Relaxed structures from a DFT study of rutile TiO2 with 1 Mg for Ti and 1 O vacancy in 8 formula units; lowest arrangement found, (001) film at +2% biaxial strain

They can include metastable forms, forms that only their symmetry keeps from distorting, and reference structures, such as a clean host or a free molecule. Many lattices were held, and may come from another functional. Learned potentials proposed many of the starting structures, and made any amorphous part.

A crystal, started in the rutile structure (1 Mg, 15 O and 7 Ti atoms), relaxed in PBEsol while clamped as a (001) film:
23
Lattice="4.768 4.7681 0.0071 4.6356 -4.6356 0 -4.7161 -0.0729 -5.88" pbc="T T T"
Ti 0.212 -4.384 -5.876
O -1.466 -1.426 -5.845
Ti 0.031 0.015 -5.807
O 1.427 1.468 -5.845
Ti 2.388 2.442 -4.585
O 0.855 -0.861 -4.389
O -0.905 0.894 -4.387
O 3.794 0.967 -4.439
O 0.926 3.837 -4.443
Mg 2.224 -2.371 -4.271
O 1.392 1.433 -3.002
Ti -0.186 -0.079 -2.944
Ti 4.564 -0.011 -2.901
O 3.253 3.303 -2.943
O 1.306 -3.288 -2.761
O 3.246 -1.35 -2.825
Ti 2.233 2.251 -1.731
Ti 2.21 -2.341 -1.561
O 3.751 1.019 -1.454
O 3.719 -3.752 -1.405
O 0.847 -0.879 -1.4
O 5.615 -0.841 -1.441
O 1.557 1.597 -0.051

A crystal, started in the rutile structure (MgTi7O15), relaxed in r2SCAN+rVV10 while clamped as a (001) film:
{"group": "Cm", "cell": {"a": 13.552, "b": 6.548, "c": 6.719, "beta": 119.59}, "sites": [["Mg", "2a", 0.3594, 0.5, 0.3764], ["O", "2a", 0.2323, 0.5, 0.4428], ["O", "2a", 0.2366, 0.5, 0.0412], ["O", "2a", 0.2471, 0, 0.5623], ["O", "2a", 0.2506, 0, 0.9572], ["O", "2a", 0.4932, 0, 0.7991], ["O", "2a", 0.4938, 0, 0.1927], ["O", "2a", 0.4997, 0.5, 0.6734], ["O", "4b", 0.1152, 0.1903, 0.123], ["O", "4b", 0.1191, 0.2989, 0.6218], ["O", "4b", 0.3692, 0.1901, 0.3722], ["O", "4b", 0.3741, 0.3091, 0.8784], ["Ti", "2a", 0.1288, 0.5, 0.1469], ["Ti", "2a", 0.1424, 0, 0.6749], ["Ti", "2a", 0.2424, 0.5, 0.7674], ["Ti", "2a", 0.2463, 0, 0.2761], ["Ti", "2a", 0.3858, 0, 0.882], ["Ti", "2a", 0.4891, 0, 0.4865], ["Ti", "2a", 0.4951, 0.5, 0.9359]]}

A crystal, started in the rutile structure (MgTi7O15), relaxed in LDA while clamped as a (001) film:
{"group": "Cm", "cell": {"a": 13.425, "b": 6.498, "c": 6.672, "beta": 119.7}, "sites": [["Mg", "2a", 0.3587, 0.5, 0.3764], ["O", "2a", 0.2309, 0.5, 0.4441], ["O", "2a", 0.2358, 0.5, 0.0397], ["O", "2a", 0.2467, 0, 0.5626], ["O", "2a", 0.2518, 0, 0.96], ["O", "2a", 0.4934, 0, 0.1934], ["O", "2a", 0.4936, 0, 0.7993], ["O", "2a", 0.4998, 0.5, 0.673], ["O", "4b", 0.1149, 0.191, 0.1219], ["O", "4b", 0.1187, 0.2985, 0.622], ["O", "4b", 0.3689, 0.1903, 0.373], ["O", "4b", 0.3737, 0.3088, 0.8774], ["Ti", "2a", 0.1284, 0.5, 0.1431], ["Ti", "2a", 0.1429, 0, 0.6756], ["Ti", "2a", 0.2438, 0.5, 0.7647], ["Ti", "2a", 0.2472, 0, 0.2761], ["Ti", "2a", 0.3856, 0, 0.8833], ["Ti", "2a", 0.4909, 0, 0.4892], ["Ti", "2a", 0.4961, 0.5, 0.9366]]}
